Relaxed structures from a DFT study of an O vacancy holding one H in amorphous In-Ga-Zn oxide (In:Ga:Zn = 5:1:6)

They can include metastable forms and reference structures, such as a clean host or a free molecule. Learned potentials proposed many of the starting structures, and made any amorphous part.

A periodic cell (Ga6HIn30O89Zn36, charge +1), relaxed in r2SCAN:
162
Lattice="12.7547 0 0 0 12.7547 0 0 0 12.7547" pbc="T T T"
Zn 12.417 8.445 0.041
O 7.273 0.753 0.054
In 1.363 11.585 0.088
In 8.789 2.356 0.217
Zn 4.757 10.08 0.341
Zn 10.26 6.102 0.411
O 1.947 1.247 0.465
O 0.887 4.346 0.504
O 6.857 3.278 0.622
Zn 9.807 9.46 0.641
In 11.76 3.457 0.749
H 2.845 1.43 0.81
O 3.246 11.391 1.113
In 6.385 5.158 1.406
Zn 3.033 4.74 1.456
O 6.906 7.312 1.466
O 9.139 11.157 1.502
O 9.932 7.712 1.608
O 12.721 12.152 1.636
O 0.338 7.747 1.716
O 3.56 8.554 1.665
O 6.199 10.047 1.666
Zn 0.512 5.785 1.779
In 10.531 0.241 1.905
In 6.616 1.054 1.995
O 11.859 2.041 2.206
O 11.456 5.173 2.161
O 8.805 1.657 2.262
In 0.991 1.339 2.389
O 4.71 4.87 2.655
O 8.075 5.004 2.688
In 5.369 8.397 2.672
O 2.341 2.894 2.808
Zn 7.743 10.467 2.829
O 2.113 5.782 2.87
Ga 2.947 11.104 2.887
In 8.385 7.051 3.038
In 11.498 7.808 3.111
In 2.023 7.924 3.122
O 6.323 2.511 3.425
O 1.597 9.974 3.404
O 7.148 12.263 3.416
In 4.319 2.853 3.553
O 11.14 9.761 3.57
In 12.621 11.229 3.56
O 1.83 12.591 3.615
In 8.302 3.182 3.696
O 10.754 12.558 3.888
Ga 11.188 4.86 3.997
O 6.275 6.981 4.039
O 4.348 10.715 3.988
Zn 1.678 4.217 4.126
O 8.143 8.961 4.119
O 10.21 6.529 4.26
O 3.722 7.873 4.415
Zn 8.72 0.084 4.458
Zn 5.534 12.194 4.531
O 4.247 1.01 4.593
O 10.124 3.549 4.568
In 4.503 5.904 4.643
O 0.352 7.621 4.562
O 0.043 4.721 4.894
Zn 9.722 9.858 4.939
O 3.497 4.132 5.084
Ga 2.608 0.429 5.204
O 8.306 1.749 5.414
Zn 12.723 9.213 5.638
In 3.551 9.651 5.683
O 12.679 11.217 5.727
Zn 11.053 12.253 5.836
In 6.705 7.878 5.856
O 9.203 11.501 5.872
O 1.769 1.855 5.972
Zn 0.445 6.293 6.034
Zn 10.039 2.39 6.159
Zn 10.078 7.076 6.163
O 10.836 8.89 6.273
O 5.572 9.495 6.319
O 6.204 12.469 6.328
O 2.975 11.756 6.357
Zn 3.315 2.874 6.589
O 1.708 9.266 6.621
O 5.117 6.426 6.689
In 6.688 1.745 6.832
O 8.234 6.869 6.831
O 11.243 1.084 6.869
O 6.527 3.808 6.859
O 11.532 6.232 7.078
Zn 8.146 4.826 7.223
Zn 7.844 11.717 7.192
Zn 0.311 1.816 7.259
Zn 1.25 11.254 7.313
Zn 4.504 12.445 7.354
O 9.705 3.79 7.455
O 1.739 6.503 7.56
O 4.587 1.619 7.667
Zn 3.589 7.1 7.743
Ga 11.224 4.668 7.9
O 0.01 3.602 8.133
Zn 10.971 9.011 8.141
O 3.435 3.908 8.181
Zn 5.734 9.724 8.24
O 0.629 0.128 8.309
In 5.455 4.896 8.329
Zn 1.201 8.347 8.29
O 7.609 0.677 8.442
Zn 1.742 4.782 8.548
Zn 11.404 12.639 8.527
O 3.978 8.823 8.617
O 7.468 10.499 8.643
Zn 8.008 7.218 8.905
O 4.774 11.392 8.935
O 7.562 5.318 9.094
O 10.873 10.816 9.095
O 1.418 10.311 9.153
Ga 4.059 2.33 9.335
O 9.635 8.173 9.336
O 12.37 8.267 9.381
O 4.254 6.244 9.493
Zn 8.888 1.1 9.833
O 10.78 1.218 9.789
O 10.886 5.018 9.757
In 6.459 12.201 9.886
Zn 1.587 0.201 9.972
In 3.296 10.353 10.05
O 2.449 1.927 10.108
Zn 12.3 3.622 10.101
O 5.117 3.712 10.14
O 6.787 8.148 10.078
In 9.004 10.05 10.122
Zn 4.921 7.919 10.182
Zn 11.001 7.065 10.329
O 1.31 4.594 10.438
O 5.2 1.104 10.539
In 12.48 10.178 10.457
In 8.955 4.64 10.591
O 8.427 12.021 10.758
O 8.205 2.696 10.857
O 0.051 12.253 11.245
O 2.811 12.023 11.252
Ga 11.565 0.855 11.389
In 4.109 5.321 11.36
O 4.081 9.055 11.533
O 12.506 2.46 11.64
In 6.16 2.645 11.573
O 9.006 6.43 11.657
In 1.876 2.98 11.821
Zn 0.857 5.881 11.784
O 5.742 11.343 11.832
O 11.901 6.671 12.047
O 11.101 9.598 11.953
In 7.29 7.554 12.082
O 8.273 9.458 12.087
O 1.19 9.57 12.148
O 5.926 5.884 12.193
In 4.44 0.161 12.442
O 2.61 6.41 12.403
O 9.994 4.077 12.637
O 10.331 0.905 12.713
O 3.68 3.708 12.657
Zn 2.658 8.295 12.673
In 7.692 11.435 12.702

A periodic cell (Ga6HIn30O89Zn36, charge +1), relaxed in HSE06:
162
Lattice="12.7547 0 0 0 12.7547 0 0 0 12.7547" pbc="T T T"
O 7.324 0.803 0.024
Zn 12.438 8.444 0.04
In 1.387 11.573 0.089
In 8.814 2.384 0.22
Zn 4.805 10.134 0.335
Zn 10.269 6.115 0.396
O 1.988 1.281 0.47
O 6.899 3.345 0.544
O 0.893 4.37 0.491
Zn 9.8 9.457 0.628
H 2.873 1.503 0.807
In 11.786 3.475 0.76
O 3.248 11.367 1.127
In 6.375 5.157 1.408
Zn 3.007 4.624 1.532
O 6.936 7.294 1.466
O 9.12 11.156 1.49
O 9.935 7.711 1.614
O 0.003 12.155 1.635
O 0.324 7.748 1.732
O 3.523 8.466 1.703
O 6.146 9.988 1.715
Zn 0.519 5.8 1.77
In 10.544 0.279 1.905
In 6.587 1.031 1.943
O 8.807 1.663 2.244
O 11.905 2.034 2.179
O 11.472 5.164 2.171
In 1.025 1.324 2.37
In 5.351 8.313 2.618
O 4.714 4.862 2.673
O 8.032 5.01 2.726
O 2.366 2.888 2.817
Zn 7.706 10.453 2.8
O 2.102 5.763 2.886
Ga 2.934 11.097 2.896
In 8.39 7.048 3.035
In 11.491 7.808 3.116
In 2.001 7.912 3.149
O 6.319 2.508 3.335
O 1.579 9.971 3.391
O 7.118 12.268 3.381
In 12.616 11.226 3.542
In 4.34 2.857 3.588
O 11.154 9.752 3.584
O 1.844 12.602 3.617
In 8.29 3.169 3.668
O 10.744 12.548 3.855
Ga 11.188 4.853 3.999
O 6.227 6.987 4.035
O 4.304 10.747 4.033
O 8.142 8.943 4.103
Zn 1.677 4.207 4.152
O 10.211 6.523 4.255
Zn 8.685 0.084 4.438
O 10.118 3.526 4.519
O 3.661 7.852 4.471
Zn 5.526 12.206 4.53
O 4.254 1.036 4.625
O 0.334 7.621 4.57
In 4.469 5.91 4.653
O 0.034 4.716 4.907
Zn 9.71 9.848 4.933
O 3.505 4.127 5.097
Ga 2.614 0.428 5.208
O 8.275 1.757 5.395
Zn 12.708 9.23 5.626
In 3.536 9.65 5.686
O 12.672 11.234 5.701
In 6.669 7.849 5.85
O 9.188 11.507 5.844
Zn 11.042 12.263 5.801
O 1.777 1.853 5.974
Zn 0.429 6.297 6.047
Zn 10.025 2.393 6.13
Zn 10.069 7.082 6.159
O 10.823 8.896 6.282
O 6.204 12.469 6.331
O 5.54 9.447 6.35
O 2.976 11.771 6.373
Zn 3.33 2.858 6.606
O 1.694 9.293 6.629
O 5.118 6.395 6.689
O 8.212 6.879 6.823
O 11.223 1.076 6.86
In 6.694 1.731 6.852
O 6.523 3.781 6.901
O 11.516 6.239 7.088
Zn 0.297 1.809 7.236
Zn 8.132 4.829 7.231
Zn 7.84 11.703 7.183
Zn 1.248 11.263 7.309
O 9.707 3.808 7.409
Zn 4.509 12.438 7.369
O 1.742 6.505 7.575
O 4.599 1.612 7.693
Zn 3.607 7.072 7.768
Ga 11.217 4.667 7.89
O 12.743 3.594 8.118
Zn 10.97 9.024 8.149
O 3.438 3.893 8.201
O 0.631 0.134 8.31
Zn 1.235 8.364 8.304
Zn 5.717 9.706 8.262
O 7.616 0.67 8.443
In 5.457 4.874 8.351
Zn 1.735 4.771 8.548
Zn 11.418 12.647 8.537
O 7.464 10.494 8.642
O 3.946 8.805 8.664
Zn 7.998 7.22 8.909
O 4.781 11.379 8.954
O 7.567 5.316 9.101
O 10.874 10.818 9.111
O 1.424 10.339 9.181
O 9.634 8.171 9.343
Ga 4.069 2.326 9.355
O 12.383 8.292 9.374
O 4.289 6.219 9.503
O 10.871 5.01 9.745
Zn 8.911 1.107 9.819
O 10.805 1.219 9.806
In 6.469 12.193 9.879
Zn 1.589 0.197 9.983
O 2.472 1.911 10.135
Zn 12.269 3.583 10.085
O 6.771 8.142 10.082
In 8.996 10.042 10.104
In 3.295 10.357 10.068
O 5.125 3.701 10.167
Zn 4.9 7.907 10.218
Zn 11.035 7.066 10.295
O 1.26 4.554 10.418
O 5.228 1.096 10.54
In 12.481 10.184 10.468
In 8.959 4.655 10.59
O 8.448 12.022 10.718
O 8.253 2.711 10.838
O 2.838 12.027 11.273
O 0.067 12.255 11.26
Ga 11.578 0.85 11.41
In 4.108 5.321 11.382
In 6.227 2.618 11.534
O 4.114 9.105 11.556
O 12.505 2.456 11.659
Zn 0.847 5.883 11.734
O 8.966 6.405 11.683
In 1.863 2.993 11.806
O 5.809 11.388 11.857
O 11.894 6.684 12.03
O 11.126 9.613 11.974
In 7.288 7.564 12.081
O 8.271 9.474 12.066
O 1.197 9.582 12.148
O 5.864 5.962 12.24
O 2.582 6.486 12.225
In 4.461 0.179 12.446
O 10.029 4.074 12.645
O 10.326 0.888 12.714
O 3.637 3.733 12.661
Zn 2.689 8.319 12.68
In 7.777 11.497 12.655
